Relaxed structures from a DFT study of the intrinsic stacking fault on (111) in a random diamond-cubic Si0.333Ge0.667 alloy

They can include metastable forms and reference structures, such as a clean host or a free molecule. Learned potentials proposed many of the starting structures, and made any amorphous part.

The alloy (Ge96Si48), relaxed in r2SCAN:
144
Lattice="11.8608 -6.8479 0 0 13.6957 0 1.9768 1.1413 19.4067" pbc="T T T"
Ge 7.947 -2.3 0.368
Ge 11.851 -2.313 0.431
Ge 5.937 1.147 0.395
Si 1.952 1.168 0.372
Si 9.899 1.171 0.384
Ge 3.917 4.586 0.365
Ge 7.964 4.56 0.422
Si 11.829 4.555 0.407
Ge 1.991 7.972 0.367
Ge 5.921 7.972 0.395
Si 9.886 8.006 0.385
Ge 3.94 11.42 0.37
Ge 7.952 -2.285 2.816
Si 11.847 -2.252 2.849
Ge 9.856 1.128 2.798
Ge 1.958 1.151 2.773
Ge 5.969 1.182 2.832
Ge 3.922 4.609 2.817
Si 7.949 4.558 2.824
Si 11.819 4.567 2.777
Ge 9.874 7.947 2.793
Ge 1.971 7.954 2.815
Si 5.954 7.985 2.803
Ge 3.955 11.401 2.803
Ge 11.835 -4.535 3.635
Ge 5.951 -1.134 3.625
Si 9.903 -1.143 3.64
Ge 3.946 2.297 3.608
Si 7.927 2.33 3.613
Ge 11.849 2.311 3.594
Si 1.933 5.695 3.645
Ge 5.978 5.72 3.597
Si 9.886 5.67 3.597
Ge 3.989 9.091 3.614
Ge 1.929 12.533 3.594
Ge 7.893 9.11 3.66
Si 9.852 -1.177 6.031
Ge 7.91 2.326 6.04
Si 1.958 5.7 6.027
Ge 9.861 5.703 6.033
Si 11.832 -4.559 6.053
Ge 5.949 -1.181 6.081
Ge 3.937 2.292 6.061
Ge 11.858 2.27 6.053
Ge 5.977 5.746 6.067
Ge 4.006 9.132 6.078
Si 7.899 9.152 6.094
Ge 1.99 12.532 6.065
Ge 11.846 -2.284 6.838
Ge 3.941 4.607 6.844
Si 7.933 -2.303 6.872
Ge 5.935 1.137 6.872
Ge 9.87 1.091 6.852
Ge 1.925 1.157 6.859
Si 7.915 4.579 6.909
Ge 11.845 4.558 6.917
Ge 1.995 7.958 6.85
Si 5.984 8.016 6.868
Ge 9.873 8.016 6.89
Si 3.968 11.406 6.864
Si 7.896 -2.281 9.265
Ge 11.837 -2.323 9.312
Ge 5.948 1.108 9.332
Ge 9.875 1.137 9.317
Ge 1.918 1.155 9.319
Ge 4.001 4.581 9.305
Si 7.929 4.602 9.307
Si 11.808 4.588 9.334
Ge 1.973 7.997 9.311
Ge 5.97 7.96 9.281
Si 9.899 7.971 9.327
Ge 3.975 11.426 9.284
Si 11.808 -4.59 10.116
Si 5.966 -1.176 10.095
Ge 9.839 -1.165 10.15
Ge 3.943 2.267 10.113
Ge 7.91 2.332 10.149
Ge 11.847 2.323 10.142
Ge 1.98 5.694 10.123
Si 5.981 5.7 10.091
Si 9.873 5.722 10.114
Ge 3.987 9.122 10.12
Ge 7.945 9.155 10.102
Ge 1.938 12.537 10.108
Ge 11.803 -4.544 12.521
Ge 5.975 -1.171 12.511
Ge 3.954 2.268 12.549
Si 11.84 2.281 12.542
Ge 5.929 5.719 12.5
Si 9.873 5.695 12.488
Ge 1.954 12.54 12.55
Si 9.853 -1.147 12.559
Si 7.93 2.254 12.554
Ge 1.997 5.735 12.557
Ge 3.995 9.119 12.571
Ge 7.916 9.183 12.559
Si 7.929 0.003 13.31
Ge 11.823 0.01 13.321
Ge 1.96 3.425 13.347
Ge 5.966 3.409 13.326
Ge 9.883 3.432 13.339
Si 3.973 6.846 13.348
Ge 7.941 6.853 13.314
Ge 1.949 10.231 13.348
Si 9.872 -3.373 13.351
Ge 3.966 -0.035 13.365
Ge 11.802 6.835 13.363
Si 5.942 10.281 13.387
Ge 7.906 -0.032 15.72
Ge 9.859 -3.438 15.757
Si 3.94 -0.054 15.767
Ge 11.885 0.018 15.77
Ge 1.966 3.397 15.783
Ge 5.932 3.423 15.767
Si 9.9 3.439 15.752
Si 11.822 6.842 15.774
Ge 3.947 6.872 15.757
Ge 7.947 6.871 15.762
Ge 1.997 10.268 15.793
Si 5.928 10.319 15.758
Si 7.885 -2.299 16.533
Ge 5.895 1.107 16.548
Ge 9.88 1.177 16.543
Ge 11.851 -2.286 16.62
Ge 1.963 1.075 16.556
Ge 3.945 4.572 16.614
Ge 7.946 4.56 16.563
Ge 11.843 4.578 16.604
Si 1.982 7.997 16.57
Ge 5.947 8.048 16.573
Si 9.917 7.986 16.56
Si 3.975 11.418 16.551
Ge 7.908 -2.281 18.937
Si 11.879 -2.321 19.022
Ge 1.963 1.131 19.016
Ge 5.896 1.172 18.993
Ge 9.925 1.167 18.985
Si 3.934 4.547 19.017
Ge 7.926 4.588 19.003
Si 11.891 4.553 19.02
Ge 1.951 7.979 18.972
Si 5.932 7.997 18.975
Ge 9.924 8.002 18.967
Ge 3.913 11.428 18.964

The alloy (Ge96Si48), relaxed in r2SCAN:
144
Lattice="11.8608 -6.8479 0 0 13.6957 0 -1.9768 1.1413 19.4063" pbc="T T T"
Si 9.888 -5.69 0.386
Ge 7.945 -2.297 0.376
Ge 5.93 1.148 0.398
Si 1.954 1.169 0.373
Si 9.901 1.173 0.382
Ge -0.006 4.536 0.433
Ge 3.914 4.586 0.356
Ge 7.96 4.562 0.43
Ge 1.99 7.97 0.365
Ge 5.913 7.97 0.396
Si -0.031 11.401 0.403
Ge 3.938 11.416 0.367
Ge 7.95 -2.281 2.825
Ge 9.864 1.131 2.793
Ge 1.965 1.156 2.776
Ge 5.961 1.183 2.835
Ge 3.921 4.611 2.804
Si 7.944 4.558 2.836
Ge 9.88 7.945 2.792
Ge 1.976 7.953 2.814
Si 5.941 7.981 2.804
Si -0.036 11.411 2.77
Ge 3.953 11.398 2.799
Si -0.002 4.599 2.851
Ge 5.938 -1.132 3.628
Si 9.914 -1.14 3.633
Ge -0.017 2.315 3.637
Ge 3.946 2.313 3.625
Si 7.927 2.32 3.601
Ge 5.962 5.717 3.607
Si 9.894 5.664 3.591
Ge 3.984 9.095 3.629
Ge 7.886 9.1 3.635
Ge -0.002 9.157 3.6
Ge 1.931 12.535 3.588
Si 1.948 5.698 3.653
Si 9.898 -1.153 6.019
Ge 7.913 2.277 6.019
Si 1.999 5.723 6.043
Ge 9.92 5.689 6.025
Ge 5.895 -1.172 6.084
Si -0.007 2.301 6.056
Ge 3.925 2.34 6.086
Ge 5.903 5.705 6.078
Ge 0.039 9.134 6.066
Ge 3.944 9.136 6.099
Si 7.904 9.12 6.052
Ge 1.967 12.528 6.058
Ge 9.885 -5.679 6.835
Ge 7.939 -2.306 6.844
Ge 9.896 1.106 6.843
Ge 0.02 4.579 6.826
Si 1.99 7.952 6.844
Ge 5.916 1.147 6.874
Ge 1.936 1.15 6.868
Si 3.918 4.61 6.904
Ge 7.91 4.563 6.901
Ge 5.962 8.006 6.926
Si 0.011 11.402 6.867
Si 3.928 11.408 6.899
Ge 7.895 -2.329 9.316
Ge 1.982 1.105 9.33
Ge 9.876 1.148 9.306
Ge 5.926 1.151 9.332
Ge 0.052 4.575 9.295
Si 3.964 4.612 9.305
Si 7.864 4.587 9.324
Ge 2.006 7.948 9.265
Si 5.952 7.973 9.349
Ge 9.835 8 9.303
Ge 0.02 11.426 9.285
Si 3.926 11.418 9.281
Ge 5.888 -1.164 10.139
Ge 9.894 -1.155 10.12
Ge -0.013 2.268 10.119
Ge 3.948 2.336 10.144
Ge 7.9 2.329 10.149
Si 2.021 5.699 10.1
Si 5.923 5.717 10.109
Ge 9.847 5.692 10.106
Ge 0.032 9.119 10.114
Ge 3.982 9.15 10.095
Si 7.867 9.103 10.121
Si 2.003 12.522 10.106
Si 7.892 2.283 12.546
Ge 1.974 5.719 12.506
Si 5.923 5.69 12.485
Ge 9.863 5.695 12.549
Ge 7.857 9.15 12.524
Ge 2.018 12.527 12.519
Si 5.903 -1.148 12.551
Ge 9.91 -1.112 12.555
Ge -0.001 2.27 12.555
Si 3.974 2.254 12.55
Ge 0.043 9.118 12.567
Ge 3.959 9.179 12.554
Si 5.92 -3.375 13.343
Si 3.979 0.003 13.307
Ge 7.873 0.01 13.318
Ge 2.015 3.409 13.33
Ge 5.931 3.43 13.339
Ge 9.862 3.386 13.349
Ge 3.992 6.85 13.312
Ge 9.87 -3.42 13.352
Si 0.021 6.847 13.35
Ge 7.85 6.834 13.364
Si 1.989 10.281 13.386
Ge 0.012 13.664 13.369
Ge 3.954 -0.033 15.719
Ge 9.873 -3.449 15.786
Ge 7.933 0.018 15.769
Ge 1.979 3.422 15.769
Si 5.946 3.438 15.751
Ge 9.905 3.421 15.794
Si 7.869 6.842 15.776
Ge -0.006 6.873 15.756
Ge 3.996 6.87 15.76
Si 1.975 10.319 15.756
Ge 5.907 10.257 15.753
Si -0.014 13.642 15.77
Ge 1.941 1.106 16.547
Ge 5.926 1.177 16.545
Si 0.021 11.417 16.55
Si 3.931 11.396 16.531
Ge 7.894 -2.285 16.623
Si 9.889 1.15 16.568
Ge -0.009 4.572 16.612
Ge 3.992 4.56 16.563
Ge 7.887 4.578 16.605
Ge 9.87 7.924 16.558
Ge 1.993 8.047 16.568
Si 5.962 7.986 16.562
Ge 3.953 -2.282 18.937
Si 7.923 -2.319 19.027
Ge 9.857 1.131 18.97
Ge 1.939 1.17 18.992
Ge 5.967 1.169 18.989
Si -0.021 4.547 19.013
Ge 3.97 4.588 19.003
Si 7.932 4.555 19.021
Si 1.974 7.996 18.968
Ge 5.967 8.003 18.971
Ge 9.87 7.979 19.017
Ge -0.043 11.425 18.96

The alloy (Ge96Si48), relaxed in r2SCAN:
144
Lattice="11.8608 -6.8479 0 0 13.6957 0 0 -2.2826 19.4066" pbc="T T T"
Si 9.887 -5.689 0.384
Ge 3.943 -2.279 0.377
Ge 7.946 -2.299 0.381
Ge 11.854 -2.313 0.433
Ge 5.934 1.147 0.384
Si 1.955 1.17 0.372
Si 9.898 1.171 0.382
Si 11.829 4.549 0.407
Ge 3.915 4.585 0.363
Ge 7.957 4.555 0.431
Ge 1.99 7.968 0.361
Ge 5.918 7.967 0.388
Ge 9.876 -5.746 2.79
Ge 3.958 -2.294 2.813
Ge 7.95 -2.28 2.833
Ge 9.858 1.13 2.795
Ge 1.965 1.158 2.774
Ge 5.968 1.185 2.815
Ge 3.924 4.609 2.816
Si 7.939 4.552 2.837
Si 11.82 4.558 2.775
Ge 1.971 7.951 2.808
Si 5.946 7.979 2.792
Si 11.856 -2.249 2.85
Ge 7.882 -4.595 3.645
Ge 11.842 -4.531 3.638
Ge 1.927 -1.158 3.581
Ge 5.947 -1.116 3.636
Si 9.914 -1.137 3.636
Ge 3.958 2.301 3.618
Si 7.922 2.315 3.617
Ge 11.853 2.3 3.603
Ge 5.968 5.723 3.612
Si 9.886 5.667 3.577
Ge 3.987 9.085 3.61
Si 1.943 5.698 3.652
Si 9.895 -1.156 6.023
Ge 1.966 -1.135 6.044
Ge 7.884 2.264 6.044
Si 1.995 5.711 6.042
Ge 9.875 5.705 6
Si 7.874 -4.583 6.07
Si 11.848 -4.542 6.058
Ge 5.939 -1.101 6.095
Ge 3.975 2.32 6.078
Ge 5.91 5.741 6.088
Ge 0.029 9.089 6.069
Ge 3.974 9.084 6.073
Ge 9.874 -5.68 6.842
Ge 7.942 -2.303 6.848
Ge 0.011 4.583 6.833
Si 3.93 4.601 6.844
Si 2.002 7.94 6.848
Ge 3.955 -2.295 6.875
Ge 9.875 1.091 6.888
Ge 1.951 1.175 6.854
Si 5.926 1.164 6.918
Ge 7.901 4.561 6.909
Ge 11.848 4.555 6.872
Si 5.957 8.008 6.905
Ge 9.862 -5.751 9.314
Ge 3.964 -2.32 9.335
Ge 7.912 -2.28 9.316
Ge 11.855 -2.263 9.301
Ge 2.022 1.15 9.311
Si 5.949 1.185 9.313
Si 9.833 1.154 9.315
Ge 3.977 4.542 9.265
Si 7.924 4.545 9.338
Ge 11.805 4.576 9.327
Ge 2.002 7.993 9.273
Si 5.917 7.998 9.286
Ge 1.966 -1.159 10.125
Ge 5.934 -1.093 10.14
Ge 0.002 2.276 10.115
Si 3.999 2.282 10.088
Si 7.903 2.294 10.111
Ge 11.823 2.258 10.097
Ge 2.006 5.699 10.128
Ge 5.96 5.729 10.094
Si 9.834 5.681 10.12
Si 3.983 9.095 10.102
Ge 7.868 -4.585 10.152
Ge 9.876 -1.097 10.152
Si 5.955 -1.17 12.548
Si 9.868 -1.14 12.549
Ge 3.951 2.3 12.497
Si 7.902 2.269 12.486
Ge 11.839 2.266 12.542
Ge 9.828 5.729 12.524
Ge 3.994 9.102 12.516
Si 7.879 -4.567 12.56
Ge 1.977 -1.154 12.557
Ge 0.021 2.317 12.551
Ge 2.017 5.696 12.577
Ge 5.936 5.758 12.553
Ge 11.844 -6.839 13.348
Si 5.952 -3.419 13.308
Ge 9.848 -3.41 13.323
Ge 3.993 -0.011 13.323
Ge 7.908 0.009 13.34
Si 1.996 3.424 13.348
Ge 5.968 3.43 13.309
Si 7.894 6.901 13.347
Ge 11.836 -0.037 13.355
Ge 9.829 3.412 13.362
Si 3.965 6.858 13.389
Ge 1.986 10.238 13.367
Ge 5.929 -3.456 15.719
Ge 11.849 -6.871 15.785
Ge 9.909 -3.405 15.77
Ge 3.956 0 15.764
Si 7.923 0.015 15.752
Ge 1.969 3.449 15.755
Ge 5.972 3.448 15.758
Si 9.848 3.418 15.774
Ge 0.021 6.847 15.8
Ge 7.882 6.834 15.756
Si 3.952 6.896 15.76
Si 1.961 10.217 15.768
Ge 3.916 -2.318 16.545
Ge 7.903 -2.25 16.543
Si 5.908 7.972 16.534
Ge 9.871 -5.709 16.623
Ge 1.969 1.148 16.611
Ge 5.968 1.136 16.56
Ge 9.863 1.154 16.607
Ge 11.847 4.499 16.559
Si 0.005 4.573 16.57
Ge 3.97 4.62 16.569
Si 7.941 4.559 16.56
Si 2 7.993 16.554
Ge 5.932 7.988 18.939
Si 9.9 -5.744 19.027
Ge 3.916 -2.257 18.991
Ge 7.947 -2.26 18.985
Ge 11.833 -2.296 18.971
Si 1.958 1.122 19.013
Si 9.909 1.129 19.022
Ge 5.946 1.163 18.998
Si 3.953 4.568 18.969
Ge 7.947 4.572 18.969
Ge 11.848 4.552 19.02
Ge 1.938 8.001 18.966

The alloy (Ge96Si48), relaxed in r2SCAN:
144
Lattice="11.8608 -6.8479 0 0 13.6957 0 -1.9768 1.1413 19.4053" pbc="T T T"
Si 9.886 -5.686 0.396
Ge 7.947 -2.301 0.378
Ge 5.936 1.144 0.406
Si 1.956 1.171 0.377
Si 9.897 1.175 0.393
Ge -0.007 4.535 0.434
Ge 3.914 4.583 0.362
Ge 7.958 4.56 0.434
Ge 1.99 7.972 0.374
Ge 5.914 7.968 0.402
Si -0.034 11.404 0.406
Ge 3.941 11.413 0.373
Ge 7.951 -2.286 2.827
Ge 9.858 1.136 2.808
Ge 1.967 1.16 2.78
Ge 5.967 1.175 2.843
Ge 3.92 4.605 2.812
Si 7.939 4.559 2.838
Ge 1.97 7.958 2.823
Si 5.938 7.977 2.809
Ge 9.873 7.955 2.805
Si -0.044 11.419 2.773
Ge 3.954 11.393 2.806
Si -0.004 4.599 2.852
Ge 5.946 -1.143 3.63
Si 9.913 -1.139 3.631
Ge -0.016 2.319 3.639
Ge 3.957 2.302 3.626
Si 7.922 2.327 3.62
Si 1.945 5.698 3.645
Ge 5.961 5.712 3.609
Si 9.884 5.674 3.593
Ge 3.984 9.089 3.633
Ge 7.877 9.102 3.648
Ge -0.009 9.167 3.599
Ge 1.931 12.537 3.573
Si 9.902 -1.145 5.996
Si -0.003 2.301 6.039
Ge 7.884 2.309 6.028
Si 1.997 5.719 6.009
Ge 9.872 5.725 6.006
Ge 0.028 9.15 6.045
Ge 1.975 12.526 6.018
Ge 5.947 -1.202 6.068
Ge 3.974 2.304 6.07
Ge 5.894 5.699 6.064
Ge 3.97 9.11 6.088
Si 7.873 9.138 6.054
Ge 9.866 -3.423 6.8
Ge 0.004 0.032 6.829
Ge 7.944 -0.014 6.825
Ge 1.952 3.458 6.837
Ge 0.017 6.819 6.801
Si 3.916 6.822 6.849
Si 1.994 10.272 6.841
Ge 3.962 -0.014 6.855
Si 5.932 3.436 6.893
Ge 9.885 3.438 6.889
Ge 7.884 6.882 6.882
Si 5.955 10.233 6.89
Ge 9.831 -3.459 9.275
Ge 3.937 -0.015 9.315
Ge 7.908 0.01 9.29
Si 9.871 3.436 9.307
Ge 1.977 3.465 9.306
Si 5.947 3.463 9.282
Ge 0.033 6.839 9.266
Ge 3.96 6.81 9.28
Si 7.868 6.854 9.31
Si 5.962 10.237 9.274
Ge 1.987 10.31 9.255
Ge 0.013 13.673 9.291
Ge 5.937 -1.198 10.125
Ge 9.896 -1.151 10.097
Ge -0.011 2.277 10.101
Ge 3.996 2.311 10.126
Ge 7.901 2.323 10.114
Si 1.983 5.724 10.104
Si 5.951 5.693 10.092
Ge 9.842 5.706 10.089
Ge 3.98 9.141 10.083
Si 7.864 9.094 10.082
Ge -0.013 9.155 10.092
Si 1.974 12.553 10.107
Ge 2.01 -1.162 12.531
Si 7.887 2.281 12.536
Ge 1.968 5.724 12.521
Si 5.924 5.688 12.486
Ge 7.854 9.149 12.51
Si 5.912 -1.151 12.554
Ge 9.909 -1.112 12.551
Ge 0 2.268 12.554
Si 3.983 2.251 12.552
Ge 9.859 5.697 12.551
Ge 0.034 9.122 12.564
Ge 3.963 9.178 12.557
Si 5.923 -3.375 13.348
Ge 9.867 -3.42 13.349
Si 3.983 0 13.31
Ge 7.875 0.012 13.327
Ge 2.017 3.406 13.331
Ge 5.933 3.429 13.347
Ge 3.993 6.85 13.321
Ge 9.853 3.386 13.353
Ge 7.847 6.837 13.37
Si 0.013 6.852 13.358
Si 1.985 10.28 13.384
Ge 0.004 13.667 13.385
Ge 3.958 -0.036 15.723
Ge 9.873 -3.45 15.784
Ge 7.935 0.02 15.775
Ge 1.983 3.418 15.771
Si 5.949 3.436 15.757
Ge 9.902 3.422 15.798
Si 7.869 6.844 15.782
Ge -0.01 6.877 15.763
Ge 3.997 6.869 15.77
Si 1.974 10.317 15.757
Ge 5.908 10.255 15.756
Si -0.016 13.643 15.782
Si 3.933 11.392 16.534
Ge 7.897 -2.286 16.623
Ge 1.945 1.103 16.553
Ge 5.929 1.174 16.55
Si 9.889 1.152 16.579
Ge -0.007 4.571 16.609
Ge 3.994 4.556 16.569
Ge 7.888 4.579 16.61
Ge 9.87 7.926 16.566
Ge 1.994 8.045 16.575
Si 5.965 7.985 16.569
Si 0.021 11.415 16.553
Ge 3.955 11.409 18.939
Si 7.925 -2.32 19.026
Ge 9.857 1.133 18.981
Ge 1.944 1.167 18.999
Ge 5.971 1.165 18.993
Si -0.019 4.546 19.011
Ge 3.971 4.583 19.008
Si 7.932 4.554 19.024
Si 1.975 7.993 18.975
Ge 5.969 8.001 18.978
Ge 9.87 7.983 19.026
Ge -0.041 11.425 18.965

The alloy (Ge96Si48), relaxed in r2SCAN:
144
Lattice="11.8608 -6.8479 0 0 13.6957 0 0 -2.2826 19.4061" pbc="T T T"
Si 9.886 -5.687 0.396
Ge 3.941 -2.279 0.375
Ge 7.948 -2.301 0.379
Ge 11.854 -2.313 0.432
Ge 5.936 1.141 0.404
Si 1.956 1.169 0.38
Si 9.899 1.174 0.391
Ge 3.914 4.584 0.362
Ge 7.958 4.558 0.429
Si 11.829 4.554 0.405
Ge 1.989 7.972 0.375
Ge 5.916 7.965 0.404
Ge 9.873 -5.743 2.803
Ge 3.955 -2.299 2.807
Ge 7.953 -2.288 2.828
Ge 9.861 1.134 2.806
Ge 1.967 1.155 2.783
Ge 5.971 1.17 2.84
Ge 3.922 4.605 2.813
Si 7.939 4.555 2.833
Si 11.821 4.567 2.773
Ge 1.969 7.957 2.824
Si 5.942 7.974 2.812
Si 11.856 -2.25 2.851
Ge 11.844 -4.53 3.637
Ge 1.931 -1.161 3.587
Ge 5.949 -1.144 3.635
Si 9.913 -1.139 3.63
Ge 3.96 2.3 3.615
Si 7.924 2.324 3.615
Ge 11.85 2.318 3.607
Si 1.943 5.698 3.645
Ge 5.964 5.709 3.613
Si 9.885 5.67 3.581
Ge 3.985 9.091 3.62
Ge 7.878 -4.593 3.654
Si 11.854 -4.546 6.037
Ge 1.972 -1.173 6.038
Si 9.901 -1.142 5.995
Ge 7.885 2.306 6.022
Si 1.993 5.72 6.01
Ge 9.872 5.723 5.989
Si 7.874 -4.555 6.063
Ge 5.95 -1.204 6.076
Ge 3.978 2.301 6.054
Ge 5.899 5.695 6.071
Ge 0.021 9.148 6.056
Ge 3.971 9.114 6.07
Ge 11.853 -6.815 6.83
Ge 9.867 -3.416 6.805
Ge 7.948 -0.011 6.834
Ge 1.957 3.453 6.817
Ge 0.01 6.815 6.814
Si 3.917 6.83 6.826
Si 1.998 10.258 6.845
Si 5.949 -3.466 6.898
Ge 3.966 -0.01 6.856
Si 5.934 3.426 6.894
Ge 9.876 3.445 6.893
Ge 7.895 6.88 6.875
Ge 3.972 6.873 9.245
Ge 11.806 -6.878 9.291
Si 5.917 -3.455 9.285
Ge 9.86 -3.425 9.28
Ge 3.962 0.031 9.316
Ge 7.912 0.041 9.303
Ge 11.857 -0.001 9.283
Ge 2.019 3.419 9.278
Si 5.949 3.403 9.288
Si 9.831 3.454 9.317
Si 7.926 6.824 9.298
Ge 2.008 10.253 9.261
Ge 7.872 -4.607 10.126
Ge 5.941 -1.183 10.125
Ge 1.968 -1.145 10.096
Ge 9.878 -1.138 10.145
Ge 0.007 2.28 10.096
Si 4.001 2.31 10.081
Si 7.9 2.319 10.107
Ge 11.82 2.316 10.081
Ge 2.002 5.72 10.119
Ge 5.958 5.689 10.075
Si 9.834 5.69 10.088
Si 3.982 9.133 10.077
Ge 1.976 -1.159 12.549
Ge 3.952 2.302 12.506
Si 7.897 2.273 12.496
Ge 11.837 2.276 12.545
Ge 9.829 5.729 12.515
Ge 3.994 9.111 12.512
Si 7.881 -4.568 12.556
Si 5.956 -1.189 12.552
Si 9.867 -1.148 12.556
Ge 0.022 2.318 12.55
Ge 2.016 5.7 12.582
Ge 5.937 5.751 12.552
Ge 11.846 -6.842 13.346
Si 5.955 -3.428 13.325
Ge 9.849 -3.416 13.336
Ge 3.994 -0.018 13.321
Ge 7.905 0.005 13.34
Ge 5.966 3.429 13.332
Si 7.895 6.9 13.344
Ge 11.832 -0.034 13.355
Si 1.995 3.425 13.356
Ge 9.827 3.416 13.372
Si 3.967 6.862 13.384
Ge 1.986 10.24 13.377
Ge 5.931 -3.461 15.733
Ge 11.85 -6.872 15.783
Ge 9.91 -3.407 15.782
Ge 3.958 -0.003 15.764
Si 7.921 0.014 15.753
Ge 5.97 3.448 15.777
Si 9.846 3.422 15.782
Ge 1.969 3.451 15.762
Ge 0.019 6.85 15.8
Ge 7.882 6.833 15.755
Si 3.954 6.899 15.757
Si 1.962 10.22 15.777
Si 5.91 7.969 16.542
Ge 9.872 -5.711 16.625
Ge 3.918 -2.316 16.552
Ge 7.904 -2.247 16.551
Ge 1.969 1.148 16.611
Ge 5.967 1.134 16.568
Ge 9.862 1.157 16.608
Ge 11.847 4.504 16.564
Si 0.005 4.577 16.575
Ge 3.968 4.627 16.576
Si 7.94 4.565 16.568
Si 2 7.995 16.554
Ge 5.932 7.986 18.946
Si 9.901 -5.745 19.027
Ge 3.918 -2.254 18.997
Ge 7.948 -2.257 18.993
Ge 11.834 -2.29 18.978
Si 1.958 1.122 19.014
Si 9.909 1.131 19.024
Ge 5.946 1.159 19.007
Si 3.95 4.573 18.978
Ge 7.946 4.579 18.976
Ge 11.847 4.559 19.025
Ge 1.937 8.002 18.966

The alloy (Ge96Si48), relaxed in r2SCAN:
144
Lattice="11.8608 -6.8479 0 0 13.6957 0 1.9768 1.1413 19.4062" pbc="T T T"
Ge 7.95 -2.303 0.376
Ge 11.855 -2.312 0.432
Ge 5.937 1.145 0.406
Si 1.957 1.17 0.379
Si 9.899 1.174 0.39
Ge 3.914 4.584 0.368
Ge 7.961 4.558 0.43
Si 11.828 4.555 0.405
Ge 1.989 7.974 0.377
Ge 5.916 7.969 0.403
Si 9.885 8.009 0.391
Ge 3.94 11.416 0.375
Ge 7.957 -2.289 2.825
Si 11.858 -2.248 2.849
Ge 9.862 1.136 2.805
Ge 1.97 1.157 2.782
Ge 5.972 1.177 2.843
Ge 3.922 4.607 2.818
Si 7.944 4.556 2.833
Si 11.82 4.57 2.773
Ge 1.97 7.959 2.827
Si 5.943 7.979 2.811
Ge 9.874 7.954 2.798
Ge 3.954 11.398 2.808
Ge 11.844 -4.531 3.628
Ge 5.952 -1.142 3.62
Si 9.914 -1.138 3.628
Ge 3.959 2.302 3.625
Si 7.927 2.326 3.621
Ge 11.85 2.32 3.605
Ge 5.968 5.712 3.605
Si 9.885 5.674 3.586
Ge 3.985 9.093 3.627
Ge 1.928 12.537 3.588
Si 1.941 5.699 3.651
Ge 7.881 9.101 3.657
Si 11.852 -4.548 6.024
Si 9.902 -1.142 5.993
Ge 7.891 2.307 6.031
Si 1.989 5.719 6.018
Ge 9.873 5.727 5.997
Ge 1.967 12.524 6.04
Ge 5.953 -1.203 6.053
Ge 3.974 2.302 6.067
Ge 11.882 2.303 6.052
Ge 5.903 5.697 6.059
Ge 3.97 9.114 6.079
Si 7.88 9.138 6.068
Ge 9.875 -3.415 6.802
Ge 3.97 -0.02 6.845
Ge 7.947 -0.017 6.829
Ge 11.866 -0.026 6.816
Ge 1.943 3.449 6.827
Si 3.922 6.824 6.822
Ge 11.851 6.889 6.839
Si 1.991 10.26 6.849
Si 5.935 3.434 6.887
Ge 9.884 3.449 6.899
Ge 7.894 6.876 6.89
Si 5.954 10.237 6.883
Ge 4 6.825 9.239
Ge 9.891 -3.446 9.277
Ge 3.994 -0.024 9.301
Ge 7.892 -0.008 9.298
Ge 11.847 0.007 9.285
Ge 1.943 3.4 9.293
Si 5.949 3.459 9.275
Si 9.864 3.473 9.322
Si 7.904 6.813 9.321
Ge 11.805 6.863 9.306
Ge 1.978 10.271 9.266
Si 5.952 10.286 9.264
Si 11.839 -4.572 10.104
Si 5.946 -1.189 10.088
Ge 3.995 2.299 10.077
Ge 7.903 2.316 10.12
Ge 11.822 2.316 10.118
Ge 1.993 5.714 10.098
Si 5.96 5.689 10.061
Si 9.845 5.704 10.118
Ge 4.001 9.139 10.082
Ge 7.88 9.104 10.094
Ge 1.964 12.568 10.102
Ge 9.877 -1.158 10.151
Ge 11.809 -4.541 12.524
Ge 5.971 -1.173 12.52
Si 7.926 2.249 12.549
Ge 3.964 2.271 12.537
Si 11.838 2.281 12.539
Ge 5.922 5.715 12.493
Si 9.87 5.692 12.504
Si 9.864 -1.142 12.572
Ge 2.001 5.743 12.551
Ge 3.996 9.119 12.557
Ge 7.91 9.176 12.566
Ge 1.954 12.544 12.557
Si 9.872 -3.373 13.349
Si 7.93 0.001 13.316
Ge 11.83 0.016 13.336
Ge 1.969 3.431 13.344
Ge 5.97 3.409 13.334
Ge 9.88 3.427 13.347
Si 3.974 6.849 13.349
Ge 7.934 6.848 13.328
Ge 1.95 10.23 13.346
Ge 3.966 -0.029 13.373
Ge 11.802 6.839 13.373
Si 5.938 10.278 13.393
Ge 7.905 -0.035 15.727
Ge 9.857 -3.441 15.757
Si 3.939 -0.051 15.774
Ge 11.888 0.021 15.781
Ge 1.97 3.399 15.781
Ge 5.934 3.421 15.773
Si 9.897 3.434 15.758
Si 11.822 6.844 15.783
Ge 3.947 6.875 15.758
Ge 7.942 6.868 15.774
Ge 1.997 10.268 15.793
Si 5.925 10.318 15.763
Si 7.882 -2.303 16.538
Ge 11.851 -2.288 16.619
Ge 1.962 1.078 16.563
Ge 5.894 1.106 16.555
Ge 9.878 1.173 16.553
Ge 3.945 4.572 16.613
Ge 7.944 4.556 16.572
Ge 11.84 4.576 16.605
Si 1.983 7.999 16.577
Ge 5.942 8.046 16.581
Si 9.913 7.984 16.567
Si 3.972 11.418 16.553
Ge 7.907 -2.285 18.943
Si 11.88 -2.322 19.022
Ge 1.963 1.134 19.024
Ge 5.896 1.169 19
Ge 9.923 1.164 18.995
Si 3.934 4.546 19.016
Ge 7.923 4.584 19.01
Si 11.887 4.553 19.021
Ge 1.951 7.981 18.979
Si 5.926 7.995 18.982
Ge 9.92 8.001 18.975
Ge 3.911 11.427 18.965
